Relaxed point defects in AlHf4N3 (P63/mmc)

Each is one defect in a periodic cell, named by the atoms that it adds and removes. Nearby atoms may have rearranged, and its site needn't be the most stable one. Unless it was free, the lattice is the bulk crystal's, which may come from another functional.

One interstitial He atom (Al14HeHf56N42), relaxed in r2SCAN with the lattice free:
113
Lattice="6.3801 5.5254 0 1.595 -8.2881 0 0 0 -24.8136" pbc="T T T"
Hf 1.597 -6.448 -23.477
Hf 3.19 -3.678 -23.478
Hf 6.385 -3.673 -23.477
Hf 1.587 -0.914 -23.477
Hf 4.794 -0.919 -23.479
Hf 3.182 1.841 -23.479
Hf 6.378 1.857 -23.479
N 1.602 -4.601 -22.251
N 4.783 -4.592 -22.251
N 3.184 -1.842 -22.251
N 4.785 0.926 -22.256
N 6.383 -1.841 -22.229
N 1.589 0.925 -22.229
N 6.382 3.694 -22.229
Hf 1.595 -8.283 -20.943
Hf 3.207 -5.517 -20.908
Hf 1.589 -2.774 -20.908
Hf 4.773 -2.744 -20.908
Hf 3.198 0.002 -20.94
Hf 6.379 0.015 -20.94
Hf 4.778 2.762 -20.94
He 1.595 -8.283 -18.609
Al 1.564 -5.865 -18.609
Al 5.896 -3.993 -18.609
Al 3.19 -3.678 -18.609
Al 2.109 -1.177 -18.609
Al 4.935 -0.887 -18.609
Al 3.14 1.702 -18.609
Al 6.28 1.962 -18.609
Hf 1.595 -8.283 -16.276
Hf 3.207 -5.517 -16.311
Hf 1.589 -2.774 -16.311
Hf 4.773 -2.744 -16.311
Hf 3.198 0.002 -16.279
Hf 6.379 0.015 -16.279
Hf 4.778 2.762 -16.279
N 1.602 -4.601 -14.968
N 4.783 -4.592 -14.968
N 3.184 -1.842 -14.968
N 6.383 -1.841 -14.99
N 1.589 0.925 -14.99
N 4.785 0.926 -14.963
N 6.382 3.694 -14.99
Hf 1.597 -6.448 -13.741
Hf 3.19 -3.678 -13.741
Hf 6.385 -3.673 -13.741
Hf 1.587 -0.914 -13.741
Hf 4.794 -0.919 -13.74
Hf 3.182 1.841 -13.74
Hf 6.378 1.857 -13.74
N 1.595 -8.283 -12.38
N 3.19 -5.518 -12.387
N 1.597 -2.759 -12.387
N 4.783 -2.758 -12.387
N 3.191 0.004 -12.386
N 6.38 0.007 -12.386
N 4.783 2.767 -12.386
Hf 1.594 -4.602 -11.031
Hf 4.788 -4.599 -11.031
Hf 3.188 -1.834 -11.031
Hf 6.38 -1.838 -11.03
Hf 1.594 0.927 -11.03
Hf 4.785 0.926 -11.028
Hf 6.381 3.69 -11.03
N 1.594 -6.44 -9.79
N 3.19 -3.678 -9.792
N 6.38 -3.679 -9.79
N 1.596 -0.916 -9.79
N 4.786 -0.916 -9.791
N 3.189 1.847 -9.791
N 6.38 1.848 -9.791
Hf 1.595 -8.283 -8.486
Hf 3.19 -5.52 -8.483
Hf 1.595 -2.758 -8.483
Hf 4.784 -2.757 -8.483
Hf 3.19 0.005 -8.483
Hf 6.38 0.005 -8.483
Hf 4.785 2.768 -8.483
Al 1.597 -4.6 -6.203
Al 4.785 -4.597 -6.203
Al 3.188 -1.838 -6.203
Al 6.38 -1.836 -6.203
Al 1.595 0.926 -6.203
Al 4.785 0.926 -6.203
Al 6.38 3.689 -6.203
Hf 1.595 -8.283 -3.919
Hf 3.19 -5.52 -3.922
Hf 1.595 -2.758 -3.922
Hf 4.784 -2.757 -3.922
Hf 3.19 0.005 -3.922
Hf 6.38 0.005 -3.922
Hf 4.785 2.768 -3.922
N 1.594 -6.44 -2.615
N 3.19 -3.678 -2.613
N 6.38 -3.679 -2.615
N 1.596 -0.916 -2.615
N 4.786 -0.916 -2.614
N 3.189 1.847 -2.614
N 6.38 1.848 -2.614
Hf 1.594 -4.602 -1.374
Hf 4.788 -4.599 -1.374
Hf 3.188 -1.834 -1.374
Hf 6.38 -1.838 -1.375
Hf 1.594 0.927 -1.375
Hf 4.785 0.926 -1.377
Hf 6.381 3.69 -1.375
N 1.595 -8.283 -0.025
N 3.19 -5.518 -0.018
N 1.597 -2.759 -0.018
N 4.783 -2.758 -0.018
N 3.191 0.004 -0.019
N 6.38 0.007 -0.019
N 4.783 2.767 -0.019

One interstitial H atom (Al14HHf56N42), relaxed in r2SCAN with the lattice free:
113
Lattice="6.3777 5.5233 0 1.5944 -8.2849 0 0 0 -24.7366" pbc="T T T"
Hf 1.596 -6.445 -23.391
Hf 3.19 -3.684 -23.387
Hf 6.378 -3.683 -23.391
Hf 1.595 -0.923 -23.391
Hf 4.785 -0.922 -23.387
Hf 3.19 1.84 -23.387
Hf 6.379 1.84 -23.387
N 1.596 -4.605 -22.15
N 4.785 -4.603 -22.15
N 3.189 -1.842 -22.15
N 6.38 -1.843 -22.152
N 1.594 0.918 -22.152
N 6.379 3.682 -22.152
N 4.784 0.919 -22.15
Hf 3.19 -5.525 -20.842
Hf 1.596 -2.763 -20.842
Hf 4.785 -2.763 -20.842
Hf 0.001 -0.001 -20.842
Hf 3.19 -0.002 -20.843
Hf 6.379 -0.001 -20.843
Hf 4.784 2.76 -20.843
Al 1.594 -6.445 -18.561
Al 3.19 -3.684 -18.561
Al 6.379 -3.685 -18.561
Al 1.597 -0.921 -18.561
Al 4.785 -0.921 -18.561
Al 3.19 1.839 -18.561
Al 6.378 1.84 -18.561
Hf 3.19 -5.525 -16.28
Hf 1.596 -2.763 -16.28
Hf 4.785 -2.763 -16.28
Hf 0.001 -0.001 -16.279
Hf 3.19 -0.002 -16.279
Hf 6.379 -0.001 -16.279
Hf 4.784 2.76 -16.279
N 1.596 -4.605 -14.971
N 4.785 -4.603 -14.971
N 3.189 -1.842 -14.971
N 6.38 -1.843 -14.97
N 1.594 0.918 -14.97
N 4.784 0.919 -14.972
N 6.379 3.682 -14.97
Hf 1.596 -6.445 -13.731
Hf 3.19 -3.684 -13.734
Hf 6.378 -3.683 -13.731
Hf 1.595 -0.923 -13.731
Hf 4.785 -0.922 -13.735
Hf 3.19 1.84 -13.735
Hf 6.379 1.84 -13.735
N 3.191 -5.526 -12.374
N 1.593 -2.763 -12.374
N 4.785 -2.761 -12.374
N 0.001 -0.001 -12.374
N 3.188 -0.001 -12.375
N 6.38 -0.003 -12.375
N 4.786 2.762 -12.375
Hf 1.596 -4.6 -11.023
Hf 4.781 -4.606 -11.023
Hf 3.193 -1.845 -11.023
Hf 6.382 -1.843 -11.015
Hf 1.593 0.917 -11.015
Hf 4.784 0.919 -11.028
Hf 6.378 3.684 -11.015
N 1.596 -6.463 -9.777
N 3.19 -3.684 -9.793
N 6.394 -3.675 -9.777
N 1.58 -0.913 -9.777
N 4.788 -0.921 -9.791
N 3.189 1.836 -9.791
N 6.376 1.843 -9.791
Hf 3.193 -5.522 -8.484
Hf 1.597 -2.767 -8.484
Hf 4.78 -2.762 -8.484
Hf 3.196 -0.006 -8.479
Hf 6.38 0.006 -8.479
Hf 4.778 2.757 -8.479
Hf 0.001 -0.001 -8.391
Al 1.629 -4.65 -6.193
Al 4.807 -4.553 -6.193
Al 3.134 -1.848 -6.193
Al 6.157 -1.714 -6.193
H 0.001 -0.001 -6.193
Al 4.784 0.919 -6.193
Al 1.818 1.047 -6.193
Al 6.378 3.424 -6.193
Hf 0.001 -0.001 -3.995
Hf 3.193 -5.522 -3.901
Hf 1.597 -2.767 -3.901
Hf 4.78 -2.762 -3.901
Hf 3.196 -0.006 -3.906
Hf 6.38 0.006 -3.906
Hf 4.778 2.757 -3.906
N 1.596 -6.463 -2.608
N 3.19 -3.684 -2.592
N 6.394 -3.675 -2.608
N 1.58 -0.913 -2.608
N 4.788 -0.921 -2.594
N 3.189 1.836 -2.594
N 6.376 1.843 -2.594
Hf 1.596 -4.6 -1.362
Hf 4.781 -4.606 -1.362
Hf 3.193 -1.845 -1.362
Hf 6.382 -1.843 -1.371
Hf 1.593 0.917 -1.371
Hf 4.784 0.919 -1.357
Hf 6.378 3.684 -1.371
N 3.191 -5.526 -0.011
N 1.593 -2.763 -0.011
N 4.785 -2.761 -0.011
N 0.001 -0.001 -0.011
N 3.188 -0.001 -0.01
N 6.38 -0.003 -0.01
N 4.786 2.762 -0.01

One interstitial Be atom (Al14BeHf56N42), relaxed in r2SCAN with the lattice free:
113
Lattice="6.3854 5.5299 0 1.5964 -8.2949 0 0 0 -24.7058" pbc="T T T"
Hf 1.597 -6.46 -23.368
Hf 3.196 -3.695 -23.36
Hf 6.386 -3.696 -23.36
Hf 1.596 -0.933 -23.36
Hf 4.789 -0.928 -23.36
Hf 3.195 1.834 -23.36
Hf 6.386 1.836 -23.36
N 1.598 -4.618 -22.125
N 4.789 -4.617 -22.122
N 3.194 -1.852 -22.12
N 6.387 -1.851 -22.125
N 1.597 0.913 -22.125
N 4.791 0.912 -22.122
N 6.387 3.679 -22.122
Hf 3.193 -5.539 -20.817
Hf 1.597 -2.773 -20.815
Hf 4.79 -2.775 -20.815
Hf 0.001 -0.008 -20.817
Hf 3.195 -0.009 -20.815
Hf 6.387 -0.009 -20.817
Hf 4.79 2.756 -20.822
Al 1.597 -6.46 -18.538
Al 3.191 -3.696 -18.538
Al 6.39 -3.696 -18.538
Al 1.598 -0.928 -18.538
Al 4.792 -0.932 -18.538
Al 3.193 1.837 -18.538
Al 6.384 1.832 -18.538
Hf 3.193 -5.539 -16.259
Hf 1.597 -2.773 -16.26
Hf 4.79 -2.775 -16.26
Hf 0.001 -0.008 -16.259
Hf 3.195 -0.009 -16.26
Hf 6.387 -0.009 -16.259
Hf 4.79 2.756 -16.254
N 1.598 -4.618 -14.951
N 4.789 -4.617 -14.953
N 3.194 -1.852 -14.955
N 6.387 -1.851 -14.951
N 1.597 0.913 -14.951
N 4.791 0.912 -14.953
N 6.387 3.679 -14.953
Hf 1.597 -6.46 -13.708
Hf 3.196 -3.695 -13.716
Hf 6.386 -3.696 -13.715
Hf 1.596 -0.933 -13.716
Hf 4.789 -0.928 -13.716
Hf 3.195 1.834 -13.715
Hf 6.386 1.836 -13.715
N 3.189 -5.54 -12.355
N 1.595 -2.777 -12.36
N 4.794 -2.774 -12.36
N 0.002 -0.004 -12.355
N 3.192 -0.005 -12.36
N 6.39 -0.012 -12.355
N 4.79 2.756 -12.355
Hf 1.597 -4.61 -10.996
Hf 4.778 -4.626 -11.009
Hf 3.194 -1.852 -11.026
Hf 6.38 -1.856 -10.996
Hf 1.604 0.91 -10.996
Hf 4.804 0.907 -11.009
Hf 6.385 3.693 -11.009
N 1.597 -6.46 -9.768
N 3.178 -3.727 -9.776
N 6.394 -3.691 -9.769
N 1.578 -0.902 -9.776
N 4.825 -0.928 -9.776
N 3.186 1.838 -9.769
N 6.387 1.826 -9.769
Hf 4.751 -2.797 -8.516
Hf 1.597 -2.728 -8.516
Hf 3.233 -0.031 -8.516
Hf 4.79 2.756 -8.478
Hf 3.18 -5.565 -8.371
Hf 7.967 -2.748 -8.371
Hf 6.417 -0.008 -8.371
Be 1.597 -6.46 -6.185
Al 4.896 -4.572 -6.185
Al 1.694 -4.221 -6.185
Al 5.995 -1.966 -6.185
Al 3.194 -1.852 -6.185
Al 1.892 0.631 -6.185
Al 4.699 0.982 -6.185
Al 6.372 3.564 -6.185
Hf 3.18 -5.565 -3.999
Hf 7.967 -2.748 -3.999
Hf 6.417 -0.008 -3.999
Hf 4.751 -2.797 -3.853
Hf 1.597 -2.728 -3.853
Hf 3.233 -0.031 -3.853
Hf 4.79 2.756 -3.891
N 1.597 -6.46 -2.602
N 3.178 -3.727 -2.593
N 6.394 -3.691 -2.6
N 1.578 -0.902 -2.593
N 4.825 -0.928 -2.593
N 3.186 1.838 -2.6
N 6.387 1.826 -2.6
Hf 1.597 -4.61 -1.374
Hf 4.778 -4.626 -1.361
Hf 6.38 -1.856 -1.374
Hf 1.604 0.91 -1.374
Hf 4.804 0.907 -1.361
Hf 6.385 3.693 -1.361
Hf 3.194 -1.852 -1.344
N 3.189 -5.54 -0.015
N 1.595 -2.777 -0.009
N 4.794 -2.774 -0.009
N 0.002 -0.004 -0.015
N 3.192 -0.005 -0.009
N 6.39 -0.012 -0.015
N 4.79 2.756 -0.014

One interstitial O atom (Al14Hf56N42O), relaxed in r2SCAN with the lattice free:
113
Lattice="6.3808 5.5259 0 1.5952 -8.2889 0 0 0 -24.7375" pbc="T T T"
Hf 1.597 -6.441 -23.391
Hf 3.192 -3.676 -23.387
Hf 6.383 -3.675 -23.391
Hf 1.595 -0.913 -23.391
Hf 4.787 -0.913 -23.386
Hf 3.192 1.849 -23.386
Hf 6.381 1.85 -23.386
N 1.598 -4.599 -22.153
N 4.787 -4.596 -22.153
N 3.19 -1.835 -22.153
N 6.381 -1.835 -22.153
N 1.596 0.93 -22.153
N 4.787 0.929 -22.152
N 6.383 3.691 -22.153
Hf 1.596 -8.281 -20.847
Hf 3.191 -5.519 -20.84
Hf 1.596 -2.754 -20.84
Hf 4.788 -2.756 -20.84
Hf 3.192 0.007 -20.845
Hf 6.383 0.008 -20.845
Hf 4.786 2.771 -20.845
Al 1.594 -6.441 -18.561
Al 3.192 -3.676 -18.561
Al 6.385 -3.678 -18.561
Al 1.596 -0.911 -18.561
Al 4.787 -0.913 -18.561
Al 3.192 1.849 -18.561
Al 6.381 1.849 -18.561
Hf 1.596 -8.281 -16.276
Hf 3.191 -5.519 -16.283
Hf 1.596 -2.754 -16.283
Hf 4.788 -2.756 -16.283
Hf 3.192 0.007 -16.278
Hf 6.383 0.008 -16.278
Hf 4.786 2.771 -16.278
N 1.598 -4.599 -14.97
N 4.787 -4.596 -14.97
N 3.19 -1.835 -14.97
N 6.381 -1.835 -14.97
N 1.596 0.93 -14.97
N 4.787 0.929 -14.971
N 6.383 3.691 -14.97
Hf 1.597 -6.441 -13.732
Hf 3.192 -3.676 -13.736
Hf 6.383 -3.675 -13.732
Hf 1.595 -0.913 -13.732
Hf 4.787 -0.913 -13.737
Hf 3.192 1.849 -13.737
Hf 6.381 1.85 -13.737
N 1.596 -8.281 -12.382
N 3.194 -5.518 -12.378
N 1.596 -2.757 -12.378
N 4.785 -2.754 -12.378
N 3.192 0.007 -12.378
N 6.382 0.008 -12.378
N 4.787 2.77 -12.378
Hf 1.596 -4.595 -11.021
Hf 4.785 -4.598 -11.021
Hf 3.193 -1.836 -11.021
Hf 6.382 -1.837 -11.019
Hf 1.594 0.929 -11.019
Hf 4.787 0.929 -11.025
Hf 6.384 3.693 -11.019
N 1.597 -6.459 -9.785
N 3.192 -3.676 -9.794
N 6.399 -3.666 -9.785
N 1.579 -0.904 -9.785
N 4.791 -0.914 -9.791
N 3.189 1.846 -9.791
N 6.38 1.854 -9.791
Hf 3.198 -5.516 -8.484
Hf 1.595 -2.762 -8.484
Hf 4.782 -2.751 -8.484
Hf 3.196 0.005 -8.482
Hf 6.382 0.013 -8.482
Hf 4.782 2.768 -8.482
Hf 1.596 -8.281 -8.408
O 1.596 -8.281 -6.193
Al 1.613 -4.645 -6.193
Al 4.82 -4.559 -6.193
Al 3.142 -1.825 -6.193
Al 6.26 -1.77 -6.193
Al 4.787 0.929 -6.193
Al 1.713 1.002 -6.193
Al 6.387 3.554 -6.193
Hf 1.596 -8.281 -3.978
Hf 3.198 -5.516 -3.902
Hf 1.595 -2.762 -3.902
Hf 4.782 -2.751 -3.902
Hf 3.196 0.005 -3.904
Hf 6.382 0.013 -3.904
Hf 4.782 2.768 -3.904
N 1.597 -6.459 -2.6
N 3.191 -3.676 -2.592
N 6.399 -3.666 -2.6
N 1.579 -0.904 -2.6
N 4.791 -0.914 -2.594
N 3.189 1.846 -2.594
N 6.38 1.854 -2.594
Hf 1.596 -4.595 -1.364
Hf 4.785 -4.598 -1.364
Hf 3.193 -1.836 -1.364
Hf 6.382 -1.837 -1.366
Hf 1.594 0.929 -1.366
Hf 4.787 0.929 -1.361
Hf 6.384 3.693 -1.366
N 1.596 -8.281 -0.004
N 3.194 -5.518 -0.007
N 1.596 -2.757 -0.007
N 4.785 -2.754 -0.007
N 3.192 0.007 -0.007
N 6.382 0.008 -0.007
N 4.787 2.77 -0.007

One interstitial F atom (Al14FHf56N42), relaxed in r2SCAN with the lattice free:
113
Lattice="6.3821 5.527 0 1.5955 -8.2905 0 0 0 -24.766" pbc="T T T"
Hf 1.601 -6.452 -23.43
Hf 3.192 -3.695 -23.43
Hf 6.38 -3.694 -23.433
Hf 1.595 -0.923 -23.433
Hf 4.788 -0.927 -23.439
Hf 3.188 1.839 -23.43
Hf 6.387 1.836 -23.433
N 1.615 -4.623 -22.185
N 4.769 -4.622 -22.185
N 3.197 -1.854 -22.208
N 6.386 -1.841 -22.208
N 1.597 0.937 -22.185
N 4.78 0.914 -22.208
N 6.383 3.679 -22.212
Hf 1.596 -2.757 -20.9
Hf 4.803 -2.762 -20.883
Hf 3.191 -0.023 -20.883
Hf 6.369 0.004 -20.883
Hf 4.798 2.752 -20.9
Hf 6.373 5.515 -20.9
Hf 3.192 -5.533 -20.836
F 3.192 -5.533 -18.587
Al 6.336 -3.79 -18.587
Al 3.176 -3.265 -18.587
Al 7.618 -1.154 -18.587
Al 4.788 -0.927 -18.587
Al 1.534 -0.836 -18.587
Al 3.569 1.637 -18.587
Al 6.493 1.846 -18.587
Hf 3.192 -5.533 -16.338
Hf 1.596 -2.757 -16.274
Hf 4.803 -2.762 -16.291
Hf 3.191 -0.023 -16.291
Hf 6.369 0.004 -16.291
Hf 4.798 2.752 -16.274
Hf 6.373 5.515 -16.274
N 1.615 -4.623 -14.989
N 4.769 -4.622 -14.989
N 3.197 -1.854 -14.966
N 6.386 -1.841 -14.966
N 1.597 0.937 -14.989
N 4.78 0.914 -14.966
N 6.383 3.679 -14.962
Hf 1.601 -6.452 -13.744
Hf 3.192 -3.695 -13.744
Hf 6.38 -3.694 -13.74
Hf 1.595 -0.923 -13.74
Hf 4.788 -0.927 -13.735
Hf 3.188 1.839 -13.744
Hf 6.387 1.836 -13.74
N 3.192 -5.533 -12.383
N 1.599 -2.767 -12.386
N 4.787 -2.769 -12.386
N 3.192 -0.006 -12.386
N 6.383 -0.006 -12.386
N 4.789 2.755 -12.386
N 6.38 5.522 -12.386
Hf 1.597 -4.612 -11.031
Hf 4.787 -4.612 -11.031
Hf 3.192 -1.849 -11.028
Hf 6.384 -1.848 -11.028
Hf 1.596 0.916 -11.031
Hf 4.787 0.916 -11.028
Hf 6.383 3.679 -11.029
N 1.597 -6.455 -9.793
N 3.191 -3.691 -9.793
N 6.383 -3.692 -9.793
N 1.596 -0.926 -9.793
N 4.788 -0.927 -9.792
N 3.192 1.837 -9.793
N 6.385 1.837 -9.793
Hf 3.192 -5.533 -8.487
Hf 1.597 -2.77 -8.483
Hf 4.788 -2.769 -8.485
Hf 0.002 -0.006 -8.483
Hf 3.192 -0.006 -8.485
Hf 6.383 -0.006 -8.485
Hf 4.787 2.758 -8.483
Al 1.596 -4.613 -6.204
Al 4.786 -4.61 -6.204
Al 3.194 -1.848 -6.204
Al 6.382 -1.846 -6.204
Al 1.598 0.916 -6.204
Al 4.787 0.914 -6.204
Al 6.383 3.679 -6.204
Hf 3.192 -5.533 -3.921
Hf 1.597 -2.77 -3.925
Hf 4.788 -2.769 -3.923
Hf 0.002 -0.006 -3.925
Hf 3.192 -0.006 -3.923
Hf 6.383 -0.006 -3.923
Hf 4.787 2.758 -3.925
N 1.597 -6.455 -2.615
N 3.191 -3.691 -2.615
N 6.383 -3.692 -2.615
N 1.596 -0.926 -2.615
N 4.788 -0.927 -2.616
N 3.192 1.837 -2.615
N 6.385 1.837 -2.615
Hf 1.597 -4.612 -1.377
Hf 4.787 -4.612 -1.377
Hf 3.192 -1.849 -1.379
Hf 6.384 -1.848 -1.379
Hf 1.596 0.916 -1.377
Hf 4.787 0.916 -1.379
Hf 6.383 3.679 -1.378
N 3.192 -5.533 -0.025
N 1.599 -2.767 -0.022
N 4.787 -2.769 -0.021
N 3.192 -0.006 -0.021
N 6.383 -0.006 -0.021
N 4.789 2.755 -0.022
N 6.38 5.522 -0.022

One interstitial Cl atom (Al14ClHf56N42), relaxed in r2SCAN with the lattice free:
113
Lattice="6.3871 5.5312 0 1.5968 -8.2969 0.0002 -0.0003 0.0002 -24.8903" pbc="T T T"
Hf 1.591 -6.452 -23.571
Hf 3.176 -3.679 -23.571
Hf 6.373 -3.686 -23.568
Hf 1.578 -0.921 -23.577
Hf 4.78 -0.925 -23.577
Hf 6.369 1.839 -23.572
Hf 3.182 1.85 -23.577
N 1.583 -4.607 -22.351
N 4.785 -4.614 -22.345
N 3.182 -1.83 -22.337
N 6.364 -1.846 -22.345
N 1.592 0.915 -22.337
N 4.765 0.919 -22.337
N 6.374 3.7 -22.345
Hf 3.179 0.002 -21.059
Hf 3.175 -5.511 -21.039
Hf 1.57 -2.777 -21.039
Hf 4.776 -2.793 -20.997
Hf 7.945 -2.749 -20.996
Hf 6.392 -0.003 -21.039
Hf 4.802 2.781 -20.998
Al 1.746 -6.409 -18.664
Al 6.375 -3.689 -18.664
Al 3.065 -3.567 -18.664
Al 1.089 -1.268 -18.664
Al 5.331 -1.18 -18.664
Cl 3.182 0.001 -18.664
Al 6.328 1.686 -18.664
Al 3.126 2.45 -18.664
Hf 3.176 -5.513 -16.289
Hf 1.571 -2.778 -16.29
Hf 4.777 -2.795 -16.331
Hf 7.946 -2.75 -16.331
Hf 3.18 0.001 -16.269
Hf 6.393 -0.004 -16.29
Hf 4.803 2.78 -16.331
N 1.584 -4.609 -14.977
N 4.786 -4.615 -14.983
N 3.183 -1.831 -14.991
N 6.365 -1.848 -14.984
N 1.593 0.914 -14.991
N 4.766 0.918 -14.991
N 6.375 3.698 -14.984
Hf 1.591 -6.453 -13.757
Hf 3.177 -3.68 -13.756
Hf 6.374 -3.687 -13.76
Hf 1.579 -0.922 -13.751
Hf 4.781 -0.926 -13.751
Hf 3.183 1.849 -13.751
Hf 6.37 1.838 -13.757
N 3.181 -5.529 -12.398
N 1.581 -2.766 -12.398
N 4.78 -2.767 -12.4
N 7.968 -2.765 -12.4
N 3.181 0 -12.397
N 6.376 -0.001 -12.398
N 4.779 2.769 -12.4
Hf 1.584 -4.609 -11.043
Hf 4.777 -4.609 -11.044
Hf 3.182 -1.84 -11.045
Hf 6.374 -1.843 -11.044
Hf 1.586 0.92 -11.045
Hf 4.774 0.922 -11.045
Hf 6.375 3.688 -11.044
N 1.585 -6.452 -9.808
N 3.179 -3.686 -9.808
N 6.374 -3.687 -9.807
N 1.583 -0.924 -9.807
N 4.78 -0.921 -9.807
N 3.179 1.846 -9.807
N 6.374 1.843 -9.808
Hf 3.181 -5.532 -8.499
Hf 1.584 -2.764 -8.499
Hf 4.777 -2.766 -8.501
Hf 7.971 -2.764 -8.501
Hf 3.181 0.001 -8.503
Hf 6.373 0.001 -8.499
Hf 4.778 2.766 -8.501
Al 1.584 -4.609 -6.219
Al 4.779 -4.61 -6.219
Al 3.181 -1.842 -6.219
Al 6.372 -1.844 -6.219
Al 1.584 0.921 -6.219
Al 4.776 0.923 -6.219
Al 6.374 3.691 -6.219
Hf 3.181 -5.531 -3.939
Hf 1.584 -2.763 -3.939
Hf 4.776 -2.765 -3.937
Hf 7.97 -2.764 -3.937
Hf 3.18 0.001 -3.935
Hf 6.372 0.001 -3.939
Hf 4.777 2.767 -3.937
N 1.585 -6.451 -2.63
N 3.179 -3.685 -2.63
N 6.373 -3.686 -2.631
N 1.583 -0.923 -2.631
N 4.779 -0.92 -2.631
N 3.178 1.847 -2.631
N 6.373 1.844 -2.63
Hf 1.583 -4.608 -1.395
Hf 4.776 -4.608 -1.394
Hf 3.181 -1.84 -1.393
Hf 6.373 -1.842 -1.394
Hf 1.585 0.921 -1.393
Hf 4.774 0.923 -1.393
Hf 6.374 3.689 -1.394
N 3.181 -5.527 -0.04
N 1.581 -2.765 -0.04
N 4.779 -2.767 -0.038
N 7.967 -2.765 -0.038
N 3.18 0.001 -0.041
N 6.376 -0.001 -0.04
N 4.778 2.77 -0.038
